Relaxed structures from a DFT study of Ta(CH3O)5 adsorbed on Al-terminated Al3Ta(110) precovered with 17.2 Al per nm²

They can include metastable forms and reference structures, such as a clean host or a free molecule. Learned potentials proposed many of the starting structures, and made any amorphous part.

A slab (Al120Ta24), relaxed in rev-vdW-DF2 with the first 64 atoms held:
144
Lattice="13.8361 0 0 -3.2695 13.4442 0 0 0 25" pbc="T T F"
Al 2.39 0.84 6
Al 9.308 0.84 6
Al 0.252 2.521 6
Al 7.17 2.521 6
Al 5.032 4.201 6
Al 11.95 4.201 6
Al 2.893 5.882 6
Al 9.811 5.882 6
Al 0.755 7.562 6
Al 7.673 7.562 6
Al -1.383 9.243 6
Al 5.535 9.243 6
Al 3.397 10.923 6
Al 10.315 10.923 6
Al 1.259 12.604 6
Al 8.177 12.604 6
Al 0 0 7.36
Ta 6.918 0 7.36
Al 4.78 1.681 7.36
Ta 11.698 1.681 7.36
Ta 2.642 3.361 7.36
Al 9.56 3.361 7.36
Al 0.503 5.042 7.36
Ta 7.421 5.042 7.36
Ta -1.635 6.722 7.36
Al 5.283 6.722 7.36
Ta 3.145 8.403 7.36
Al 10.063 8.403 7.36
Al 1.007 10.083 7.36
Ta 7.925 10.083 7.36
Ta -1.131 11.764 7.36
Al 5.787 11.764 7.36
Al 2.39 0.84 8.72
Al 9.308 0.84 8.72
Al 0.252 2.521 8.72
Al 7.17 2.521 8.72
Al 5.032 4.201 8.72
Al 11.95 4.201 8.72
Al 2.893 5.882 8.72
Al 9.811 5.882 8.72
Al 0.755 7.562 8.72
Al 7.673 7.562 8.72
Al -1.383 9.243 8.72
Al 5.535 9.243 8.72
Al 3.397 10.923 8.72
Al 10.315 10.923 8.72
Al 1.259 12.604 8.72
Al 8.177 12.604 8.72
Ta 0 0 10.079
Al 6.918 0 10.079
Ta 4.78 1.681 10.079
Al 11.698 1.681 10.079
Al 2.642 3.361 10.079
Ta 9.56 3.361 10.079
Ta 0.503 5.042 10.079
Al 7.421 5.042 10.079
Al -1.635 6.722 10.079
Ta 5.283 6.722 10.079
Al 3.145 8.403 10.079
Ta 10.063 8.403 10.079
Ta 1.007 10.083 10.079
Al 7.925 10.083 10.079
Al -1.131 11.764 10.079
Ta 5.787 11.764 10.079
Al 2.39 0.84 11.442
Al 9.308 0.84 11.442
Al 0.252 2.521 11.442
Al 7.17 2.521 11.442
Al 5.032 4.201 11.442
Al 11.95 4.201 11.442
Al 2.894 5.882 11.442
Al 9.812 5.882 11.442
Al 0.755 7.562 11.442
Al 7.673 7.562 11.441
Al -1.383 9.243 11.442
Al 5.535 9.243 11.442
Al 3.397 10.923 11.442
Al 10.315 10.923 11.441
Al 1.259 12.604 11.442
Al 8.177 12.604 11.442
Ta 6.918 0 12.74
Ta 11.698 1.68 12.74
Ta 2.642 3.361 12.74
Ta 7.422 5.041 12.74
Ta -1.635 6.722 12.74
Ta 3.145 8.402 12.74
Ta 7.925 10.083 12.74
Ta -1.131 11.763 12.74
Al 0 -0.001 12.938
Al 4.779 1.679 12.938
Al 9.559 3.36 12.938
Al 0.503 5.04 12.938
Al 5.283 6.721 12.938
Al 10.063 8.401 12.937
Al 1.007 10.082 12.938
Al 5.786 11.762 12.938
Al 2.389 0.839 14.164
Al 9.308 0.839 14.164
Al 0.252 2.52 14.164
Al 7.168 2.52 14.164
Al 5.032 4.2 14.164
Al 11.948 4.2 14.164
Al 2.892 5.881 14.164
Al 9.812 5.881 14.164
Al 0.755 7.561 14.164
Al 7.672 7.561 14.164
Al -1.384 9.242 14.164
Al 5.536 9.242 14.164
Al 3.396 10.922 14.164
Al 10.315 10.922 14.164
Al 1.259 12.603 14.164
Al 8.175 12.603 14.164
Al 6.919 0 15.574
Al 11.701 1.679 15.574
Al 2.643 3.36 15.575
Al 7.424 5.04 15.574
Al -1.633 6.721 15.575
Al 3.148 8.401 15.574
Al 7.925 10.083 15.574
Al -1.128 11.762 15.574
Al 0.004 -0.001 15.91
Al 4.782 1.681 15.91
Al 9.564 3.36 15.91
Al 0.507 5.041 15.909
Al 5.287 6.721 15.91
Al 10.066 8.403 15.907
Al 1.011 10.082 15.91
Al 5.789 11.764 15.909
Al 2.393 0.841 17.002
Al 9.31 0.84 17.002
Al 0.254 2.521 17.002
Al 7.173 2.522 17.002
Al 5.033 4.201 17.002
Al 11.953 4.202 17.002
Al 2.896 5.883 17.002
Al 9.813 5.882 17.001
Al 0.757 7.562 17.002
Al 7.676 7.563 17.001
Al -1.38 9.244 17.001
Al 5.537 9.243 17.001
Al 3.4 10.924 17.002
Al 10.317 10.924 17
Al 1.261 12.604 17.002
Al 8.18 12.605 17.001

A slab (Al120C5H15O5Ta25), relaxed in rev-vdW-DF2 with the first 64 atoms held:
170
Lattice="13.8361 0 0 -3.2695 13.4442 0 0 0 30" pbc="T T F"
Al 2.39 0.84 6
Al 9.308 0.84 6
Al 0.252 2.521 6
Al 7.17 2.521 6
Al 5.032 4.201 6
Al 11.95 4.201 6
Al 2.893 5.882 6
Al 9.811 5.882 6
Al 0.755 7.562 6
Al 7.673 7.562 6
Al -1.383 9.243 6
Al 5.535 9.243 6
Al 3.397 10.923 6
Al 10.315 10.923 6
Al 1.259 12.604 6
Al 8.177 12.604 6
Al 0 0 7.36
Ta 6.918 0 7.36
Al 4.78 1.681 7.36
Ta 11.698 1.681 7.36
Ta 2.642 3.361 7.36
Al 9.56 3.361 7.36
Al 0.503 5.042 7.36
Ta 7.421 5.042 7.36
Ta -1.635 6.722 7.36
Al 5.283 6.722 7.36
Ta 3.145 8.403 7.36
Al 10.063 8.403 7.36
Al 1.007 10.083 7.36
Ta 7.925 10.083 7.36
Ta -1.131 11.764 7.36
Al 5.787 11.764 7.36
Al 2.39 0.84 8.72
Al 9.308 0.84 8.72
Al 0.252 2.521 8.72
Al 7.17 2.521 8.72
Al 5.032 4.201 8.72
Al 11.95 4.201 8.72
Al 2.893 5.882 8.72
Al 9.811 5.882 8.72
Al 0.755 7.562 8.72
Al 7.673 7.562 8.72
Al -1.383 9.243 8.72
Al 5.535 9.243 8.72
Al 3.397 10.923 8.72
Al 10.315 10.923 8.72
Al 1.259 12.604 8.72
Al 8.177 12.604 8.72
Ta 0 0 10.079
Al 6.918 0 10.079
Ta 4.78 1.681 10.079
Al 11.698 1.681 10.079
Al 2.642 3.361 10.079
Ta 9.56 3.361 10.079
Ta 0.503 5.042 10.079
Al 7.421 5.042 10.079
Al -1.635 6.722 10.079
Ta 5.283 6.722 10.079
Al 3.145 8.403 10.079
Ta 10.063 8.403 10.079
Ta 1.007 10.083 10.079
Al 7.925 10.083 10.079
Al -1.131 11.764 10.079
Ta 5.787 11.764 10.079
Al 9.31 0.841 11.436
Al 0.254 2.52 11.432
Al 11.947 4.204 11.439
Al 2.894 5.884 11.436
Al 9.806 5.884 11.446
Al 0.75 7.569 11.437
Al 7.677 7.558 11.446
Al -1.387 9.247 11.445
Al 5.538 9.241 11.439
Al 3.395 10.925 11.432
Al 10.32 10.921 11.445
Al 8.184 12.601 11.437
Al 2.39 0.84 11.457
Al 7.169 2.518 11.452
Al 5.029 4.199 11.453
Al 1.259 12.604 11.457
Ta 11.706 1.679 12.728
Ta 2.638 3.366 12.743
Ta 12.191 6.728 12.74
Ta 3.141 8.41 12.728
Ta 7.933 10.075 12.74
Ta 3.654 13.442 12.743
Ta 7.414 5.032 12.774
Ta -1.125 11.771 12.766
Al 4.776 1.676 12.917
Al 9.565 3.363 12.942
Al 0.5 5.05 12.93
Al 5.284 6.727 12.942
Al 5.796 11.763 12.93
Al 0.008 0.001 12.958
Al 10.065 8.405 12.96
Al 1.006 10.091 12.958
Al 9.33 0.851 14.148
Al 0.249 2.515 14.139
Al 2.898 5.905 14.148
Al 0.748 7.584 14.149
Al 3.392 10.919 14.139
Al 8.199 12.602 14.149
Al 2.42 0.871 14.207
Al 7.152 2.498 14.182
Al 5.014 4.178 14.182
Al 11.942 4.204 14.157
Al 9.794 5.872 14.176
Al 7.668 7.543 14.176
Al 5.54 9.236 14.157
Al -1.376 9.266 14.174
Al 10.336 10.936 14.174
Al 1.282 12.64 14.207
Al 11.729 1.662 15.534
Al 3.12 8.428 15.534
Al 2.601 3.414 15.571
Al 12.168 6.765 15.568
Al 7.975 10.061 15.568
Al 3.711 13.416 15.572
Al 7.375 4.982 15.684
Al -1.08 11.829 15.661
Al 9.551 3.317 15.927
Al 0.453 5.123 15.858
Al 5.243 6.702 15.927
Al 5.879 11.733 15.859
Al 4.846 1.764 15.954
Al 10.072 8.414 15.987
Al 0.116 0.084 16.055
Al 1.062 10.215 16.054
Al 9.409 0.794 16.943
Al 0.194 2.614 16.917
Al 2.825 5.969 16.943
Al 3.502 10.887 16.916
Al 11.923 4.237 16.99
Al 9.795 5.869 16.995
Al 7.666 7.542 16.995
Al 0.727 7.628 16.978
Al 5.578 9.225 16.99
Al -1.36 9.29 16.995
Al 10.356 10.956 16.995
Al 8.247 12.592 16.978
Al 7.23 2.397 17.098
Al 4.898 4.23 17.1
Al 2.467 1.057 17.169
Al 1.453 12.728 17.168
Ta 4.855 1.772 18.842
O 6.907 2.104 18.936
O 4.693 3.845 18.937
O 2.801 1.64 18.969
O 1.944 13.19 18.968
H 1.704 3.376 19.335
H 3.897 12.551 19.33
C 1.953 2.422 19.829
C 2.911 12.555 19.825
H 1.028 1.863 20.027
H 8.688 1.871 19.974
C 7.761 2.462 20.037
H 8.017 3.532 19.976
C 4.795 4.761 20.042
H 5.735 5.331 19.963
H 3.949 5.464 20.002
H 2.596 11.52 20.017
O 4.878 1.8 20.816
H 2.482 2.631 20.768
H 2.985 13.113 20.766
H 7.232 2.256 20.977
H 4.78 4.188 20.978
H 3.625 0.203 21.339
C 4.248 0.996 21.792
H 5.004 0.518 22.438
H 3.604 1.616 22.44

A slab (Al120C5H15O5Ta25), relaxed in rev-vdW-DF2 with the first 64 atoms held:
170
Lattice="13.8361 0 0 -3.2695 13.4442 0 0 0 30" pbc="T T F"
Al 2.39 0.84 6
Al 9.308 0.84 6
Al 0.252 2.521 6
Al 7.17 2.521 6
Al 5.032 4.201 6
Al 11.95 4.201 6
Al 2.893 5.882 6
Al 9.811 5.882 6
Al 0.755 7.562 6
Al 7.673 7.562 6
Al -1.383 9.243 6
Al 5.535 9.243 6
Al 3.397 10.923 6
Al 10.315 10.923 6
Al 1.259 12.604 6
Al 8.177 12.604 6
Al 0 0 7.36
Ta 6.918 0 7.36
Al 4.78 1.681 7.36
Ta 11.698 1.681 7.36
Ta 2.642 3.361 7.36
Al 9.56 3.361 7.36
Al 0.503 5.042 7.36
Ta 7.421 5.042 7.36
Ta -1.635 6.722 7.36
Al 5.283 6.722 7.36
Ta 3.145 8.403 7.36
Al 10.063 8.403 7.36
Al 1.007 10.083 7.36
Ta 7.925 10.083 7.36
Ta -1.131 11.764 7.36
Al 5.787 11.764 7.36
Al 2.39 0.84 8.72
Al 9.308 0.84 8.72
Al 0.252 2.521 8.72
Al 7.17 2.521 8.72
Al 5.032 4.201 8.72
Al 11.95 4.201 8.72
Al 2.893 5.882 8.72
Al 9.811 5.882 8.72
Al 0.755 7.562 8.72
Al 7.673 7.562 8.72
Al -1.383 9.243 8.72
Al 5.535 9.243 8.72
Al 3.397 10.923 8.72
Al 10.315 10.923 8.72
Al 1.259 12.604 8.72
Al 8.177 12.604 8.72
Ta 0 0 10.079
Al 6.918 0 10.079
Ta 4.78 1.681 10.079
Al 11.698 1.681 10.079
Al 2.642 3.361 10.079
Ta 9.56 3.361 10.079
Ta 0.503 5.042 10.079
Al 7.421 5.042 10.079
Al -1.635 6.722 10.079
Ta 5.283 6.722 10.079
Al 3.145 8.403 10.079
Ta 10.063 8.403 10.079
Ta 1.007 10.083 10.079
Al 7.925 10.083 10.079
Al -1.131 11.764 10.079
Ta 5.787 11.764 10.079
Al 2.39 0.843 11.436
Al 9.303 0.843 11.446
Al 0.247 2.527 11.437
Al 7.173 2.517 11.446
Al 5.035 4.2 11.439
Al 11.946 4.205 11.445
Al 2.892 5.884 11.432
Al 9.816 5.879 11.445
Al 7.681 7.559 11.437
Al 5.537 9.244 11.436
Al 10.317 10.923 11.432
Al 8.174 12.607 11.439
Al 0.755 7.562 11.457
Al -1.383 9.243 11.457
Al 3.396 10.921 11.452
Al 1.256 12.602 11.452
Ta 11.688 1.687 12.74
Ta 2.638 3.369 12.728
Ta 7.43 5.033 12.74
Ta 3.151 8.4 12.743
Ta 7.934 10.081 12.728
Ta -1.135 11.768 12.743
Ta -1.629 6.73 12.766
Ta 3.641 13.435 12.774
Al -0.003 0.009 12.93
Al 4.78 1.686 12.941
Al 5.293 6.722 12.93
Al 1.003 10.078 12.917
Al 5.792 11.765 12.941
Al 9.562 3.364 12.96
Al 0.503 5.05 12.958
Al 10.071 8.404 12.958
Al 2.395 0.865 14.148
Al 0.245 2.543 14.149
Al 2.888 5.878 14.139
Al 7.696 7.561 14.149
Al 5.558 9.254 14.148
Al 10.312 10.918 14.139
Al 9.291 0.831 14.176
Al 7.165 2.502 14.176
Al 5.037 4.195 14.157
Al 11.957 4.225 14.174
Al 9.832 5.894 14.174
Al 0.778 7.599 14.208
Al -1.353 9.274 14.208
Al 3.379 10.901 14.182
Al 1.241 12.581 14.181
Al 8.169 12.607 14.157
Al 2.616 3.388 15.534
Al 7.958 10.065 15.534
Al 11.665 1.724 15.568
Al 7.472 5.02 15.568
Al 3.208 8.376 15.571
Al -1.172 11.818 15.572
Al -1.583 6.788 15.66
Al 3.602 13.385 15.684
Al 13.786 0.083 15.858
Al 4.74 1.663 15.926
Al 5.376 6.693 15.858
Al 5.779 11.721 15.925
Al 9.569 3.373 15.987
Al 1.075 10.169 15.954
Al 0.559 5.176 16.057
Al 10.181 8.488 16.057
Al 2.322 0.929 16.943
Al 2.999 5.848 16.917
Al 5.637 9.198 16.942
Al 10.258 11.018 16.917
Al 9.292 0.829 16.995
Al 7.162 2.502 16.995
Al 0.224 2.588 16.978
Al 5.074 4.185 16.99
Al 11.973 4.25 16.995
Al 9.853 5.915 16.995
Al 7.745 7.551 16.978
Al 8.151 12.641 16.99
Al 3.459 10.803 17.098
Al 1.125 12.635 17.097
Al 0.952 7.69 17.17
Al -1.305 9.462 17.17
Ta 1.082 10.18 18.843
O 3.135 10.517 18.936
O 0.92 12.253 18.936
O 1.446 8.155 18.969
O -0.97 10.048 18.97
H 3.4 7.516 19.326
H -2.056 11.792 19.335
C 2.415 7.522 19.824
C -1.816 10.835 19.828
H 5.317 0.225 19.971
H 3.544 0.485 19.974
H 2.1 6.487 20.02
H 4.886 10.188 20.001
H 11.09 10.282 20.022
C 4 10.841 20.039
H 4.328 11.889 19.955
C 1.068 13.168 20.035
H 2.492 8.083 20.764
O 1.107 10.21 20.816
H -1.29 11.038 20.77
H 3.449 10.693 20.976
H 0.996 12.606 20.976
H -0.14 8.609 21.341
C 0.48 9.405 21.793
H 1.239 8.93 22.439
H -0.165 10.023 22.441

A slab (Al120C5H15O5Ta25), relaxed in rev-vdW-DF2 with the first 64 atoms held:
170
Lattice="13.8361 0 0 -3.2695 13.4442 0 0 0 30" pbc="T T F"
Al 2.39 0.84 6
Al 9.308 0.84 6
Al 0.252 2.521 6
Al 7.17 2.521 6
Al 5.032 4.201 6
Al 11.95 4.201 6
Al 2.893 5.882 6
Al 9.811 5.882 6
Al 0.755 7.562 6
Al 7.673 7.562 6
Al -1.383 9.243 6
Al 5.535 9.243 6
Al 3.397 10.923 6
Al 10.315 10.923 6
Al 1.259 12.604 6
Al 8.177 12.604 6
Al 0 0 7.36
Ta 6.918 0 7.36
Al 4.78 1.681 7.36
Ta 11.698 1.681 7.36
Ta 2.642 3.361 7.36
Al 9.56 3.361 7.36
Al 0.503 5.042 7.36
Ta 7.421 5.042 7.36
Ta -1.635 6.722 7.36
Al 5.283 6.722 7.36
Ta 3.145 8.403 7.36
Al 10.063 8.403 7.36
Al 1.007 10.083 7.36
Ta 7.925 10.083 7.36
Ta -1.131 11.764 7.36
Al 5.787 11.764 7.36
Al 2.39 0.84 8.72
Al 9.308 0.84 8.72
Al 0.252 2.521 8.72
Al 7.17 2.521 8.72
Al 5.032 4.201 8.72
Al 11.95 4.201 8.72
Al 2.893 5.882 8.72
Al 9.811 5.882 8.72
Al 0.755 7.562 8.72
Al 7.673 7.562 8.72
Al -1.383 9.243 8.72
Al 5.535 9.243 8.72
Al 3.397 10.923 8.72
Al 10.315 10.923 8.72
Al 1.259 12.604 8.72
Al 8.177 12.604 8.72
Ta 0 0 10.079
Al 6.918 0 10.079
Ta 4.78 1.681 10.079
Al 11.698 1.681 10.079
Al 2.642 3.361 10.079
Ta 9.56 3.361 10.079
Ta 0.503 5.042 10.079
Al 7.421 5.042 10.079
Al -1.635 6.722 10.079
Ta 5.283 6.722 10.079
Al 3.145 8.403 10.079
Ta 10.063 8.403 10.079
Ta 1.007 10.083 10.079
Al 7.925 10.083 10.079
Al -1.131 11.764 10.079
Ta 5.787 11.764 10.079
Al 2.391 0.838 11.433
Al 9.303 0.843 11.445
Al 0.249 2.522 11.439
Al 7.174 2.517 11.445
Al 5.037 4.195 11.437
Al 11.946 4.206 11.446
Al 2.893 5.879 11.436
Al 9.817 5.88 11.446
Al 7.676 7.56 11.439
Al 5.533 9.244 11.432
Al 10.313 10.922 11.435
Al 8.169 12.607 11.437
Al 0.758 7.564 11.452
Al -1.382 9.246 11.453
Al 3.397 10.923 11.457
Al 1.258 12.604 11.457
Ta 11.69 1.689 12.74
Ta 2.646 3.353 12.729
Ta 7.432 5.035 12.74
Ta 3.149 8.398 12.743
Ta 7.917 10.085 12.728
Ta -1.137 11.766 12.743
Ta -1.627 6.731 12.775
Ta 3.643 13.437 12.765
Al 13.827 0.001 12.929
Al 0.503 5.036 12.941
Al 5.286 6.713 12.931
Al 10.058 8.401 12.942
Al 1.011 10.088 12.917
Al 4.781 1.672 12.958
Al 9.558 3.359 12.96
Al 5.779 11.762 12.958
Al 2.396 0.844 14.14
Al 5.039 4.179 14.149
Al 2.888 5.856 14.149
Al 5.538 9.248 14.138
Al 10.293 10.913 14.148
Al 8.154 12.606 14.149
Al 9.287 0.828 14.174
Al 0.247 2.527 14.157
Al 7.162 2.498 14.174
Al 11.955 4.22 14.177
Al 9.829 5.891 14.176
Al 0.772 7.586 14.182
Al 7.681 7.559 14.157
Al -1.365 9.265 14.183
Al 3.367 10.892 14.207
Al 1.236 12.567 14.206
Al 2.667 3.333 15.535
Al 7.894 10.102 15.533
Al 11.647 1.702 15.568
Al 7.454 4.998 15.568
Al 3.186 8.347 15.571
Al -1.192 11.79 15.572
Al -1.588 6.782 15.685
Al 3.597 13.378 15.659
Al 13.745 0.03 15.855
Al 0.542 5.058 15.925
Al 5.332 6.638 15.86
Al 10.074 8.447 15.929
Al 9.551 3.349 15.985
Al 0.938 9.995 15.955
Al 4.724 1.545 16.058
Al 5.67 11.678 16.055
Al 2.285 0.868 16.919
Al 2.958 5.793 16.945
Al 5.597 9.148 16.914
Al 10.213 10.972 16.942
Al 9.266 0.807 16.995
Al 0.211 2.535 16.99
Al 7.146 2.473 16.994
Al 5.058 4.134 16.977
Al 11.958 4.218 16.996
Al 9.83 5.893 16.995
Al 7.701 7.523 16.989
Al 8.105 12.617 16.978
Al 0.883 7.531 17.099
Al -1.447 9.369 17.106
Al 3.322 10.695 17.167
Al 1.073 12.474 17.167
Ta 0.935 9.987 18.843
O 1.079 7.911 18.936
O -1.118 9.671 18.943
O 2.988 10.094 18.964
O 0.607 12.019 18.973
H 4.07 8.342 19.297
H -1.298 12.769 19.374
C 3.828 9.288 19.81
C -0.311 12.686 19.858
H 1.64 6.196 19.96
H -0.114 6.562 19.986
C 0.894 7.003 20.036
H 11.443 8.389 19.98
H 4.757 9.836 20.022
H 10.999 10.123 20.018
H 3.34 0.249 20.079
C -1.995 9.414 20.053
H 3.296 9.063 20.743
O 0.921 9.955 20.817
H -0.411 12.104 20.783
H 1.014 7.556 20.976
H -1.429 9.532 20.986
H 2.227 11.512 21.332
C 1.582 10.739 21.789
H 2.209 10.098 22.433
H 0.845 11.241 22.441

A slab (Al120C5H15O5Ta25), relaxed in rev-vdW-DF2 with the first 64 atoms held:
170
Lattice="13.8361 0 0 -3.2695 13.4442 0 0 0 30" pbc="T T F"
Al 2.39 0.84 6
Al 9.308 0.84 6
Al 0.252 2.521 6
Al 7.17 2.521 6
Al 5.032 4.201 6
Al 11.95 4.201 6
Al 2.893 5.882 6
Al 9.811 5.882 6
Al 0.755 7.562 6
Al 7.673 7.562 6
Al -1.383 9.243 6
Al 5.535 9.243 6
Al 3.397 10.923 6
Al 10.315 10.923 6
Al 1.259 12.604 6
Al 8.177 12.604 6
Al 0 0 7.36
Ta 6.918 0 7.36
Al 4.78 1.681 7.36
Ta 11.698 1.681 7.36
Ta 2.642 3.361 7.36
Al 9.56 3.361 7.36
Al 0.503 5.042 7.36
Ta 7.421 5.042 7.36
Ta -1.635 6.722 7.36
Al 5.283 6.722 7.36
Ta 3.145 8.403 7.36
Al 10.063 8.403 7.36
Al 1.007 10.083 7.36
Ta 7.925 10.083 7.36
Ta -1.131 11.764 7.36
Al 5.787 11.764 7.36
Al 2.39 0.84 8.72
Al 9.308 0.84 8.72
Al 0.252 2.521 8.72
Al 7.17 2.521 8.72
Al 5.032 4.201 8.72
Al 11.95 4.201 8.72
Al 2.893 5.882 8.72
Al 9.811 5.882 8.72
Al 0.755 7.562 8.72
Al 7.673 7.562 8.72
Al -1.383 9.243 8.72
Al 5.535 9.243 8.72
Al 3.397 10.923 8.72
Al 10.315 10.923 8.72
Al 1.259 12.604 8.72
Al 8.177 12.604 8.72
Ta 0 0 10.079
Al 6.918 0 10.079
Ta 4.78 1.681 10.079
Al 11.698 1.681 10.079
Al 2.642 3.361 10.079
Ta 9.56 3.361 10.079
Ta 0.503 5.042 10.079
Al 7.421 5.042 10.079
Al -1.635 6.722 10.079
Ta 5.283 6.722 10.079
Al 3.145 8.403 10.079
Ta 10.063 8.403 10.079
Ta 1.007 10.083 10.079
Al 7.925 10.083 10.079
Al -1.131 11.764 10.079
Ta 5.787 11.764 10.079
Al 2.387 0.843 11.439
Al 0.247 2.523 11.446
Al 7.17 2.523 11.436
Al 5.027 4.208 11.437
Al 11.953 4.197 11.446
Al 2.889 5.886 11.445
Al 9.815 5.88 11.439
Al 0.76 7.559 11.445
Al 7.672 7.564 11.432
Al -1.376 9.239 11.437
Al 10.317 10.924 11.436
Al 1.261 12.603 11.432
Al 9.306 0.838 11.453
Al 5.535 9.243 11.457
Al 3.397 10.924 11.457
Al 8.175 12.601 11.453
Ta 6.914 0.005 12.743
Ta 2.632 3.367 12.74
Ta 7.418 5.049 12.728
Ta -1.626 6.714 12.74
Ta 7.931 10.08 12.743
Ta -1.123 11.762 12.728
Ta 11.691 1.671 12.774
Ta 3.151 8.41 12.766
Al 0.005 0.002 12.942
Al 4.777 1.689 12.93
Al 9.56 3.366 12.942
Al 10.073 8.402 12.93
Al 5.783 11.759 12.916
Al 0.505 5.044 12.96
Al 5.283 6.73 12.958
Al 1.015 10.084 12.958
Al 7.175 2.544 14.148
Al 5.025 4.223 14.149
Al 7.668 7.558 14.139
Al -1.36 9.241 14.149
Al 10.337 10.934 14.148
Al 1.256 12.598 14.139
Al 2.382 0.843 14.157
Al 9.29 0.817 14.182
Al 0.235 2.511 14.176
Al 11.945 4.182 14.176
Al 2.901 5.905 14.174
Al 9.817 5.875 14.157
Al 0.776 7.575 14.174
Al 5.558 9.279 14.207
Al 3.427 10.954 14.207
Al 8.158 12.581 14.182
Al 7.397 5.067 15.534
Al -1.099 11.745 15.534
Al 6.877 0.053 15.571
Al 2.609 3.404 15.568
Al -1.584 6.699 15.568
Al 7.988 10.055 15.571
Al 11.652 1.62 15.684
Al 3.197 8.467 15.661
Al 4.729 1.762 15.858
Al 9.52 3.34 15.927
Al 10.155 8.372 15.858
Al 10.558 13.4 15.927
Al 0.513 5.052 15.987
Al 5.853 11.847 15.954
Al 5.338 6.853 16.054
Al 1.123 10.166 16.054
Al 7.102 2.607 16.943
Al 7.778 7.526 16.916
Al 10.417 10.876 16.943
Al 1.201 12.697 16.916
Al 2.364 0.876 16.99
Al 0.235 2.507 16.995
Al 11.942 4.181 16.995
Al 5.004 4.266 16.978
Al 2.916 5.928 16.995
Al 9.854 5.864 16.99
Al 0.797 7.595 16.995
Al -1.312 9.23 16.978
Al 9.175 0.868 17.099
Al 8.237 12.479 17.099
Al 5.729 9.367 17.168
Al 3.474 11.14 17.168
Ta 5.861 11.854 18.842
O 8.97 0.483 18.937
O 7.913 12.186 18.936
O 6.218 9.828 18.968
O 3.807 11.724 18.969
H 5.986 0.021 19.332
H 8.168 9.183 19.334
C 7.181 9.19 19.826
C 2.961 12.511 19.827
H 12.306 0.158 19.976
C 9.083 1.399 20.041
H 10.03 1.957 19.963
H 8.246 2.113 19.999
H 6.862 8.156 20.018
H 9.691 11.935 19.977
H 2.033 11.955 20.024
C 8.77 12.535 20.038
H 7.253 9.748 20.768
O 5.884 11.883 20.816
H 3.488 12.718 20.767
H 9.059 0.828 20.977
H 8.237 12.336 20.977
H 4.627 10.289 21.339
C 5.251 11.081 21.792
H 6.006 10.602 22.44
H 4.608 11.704 22.438
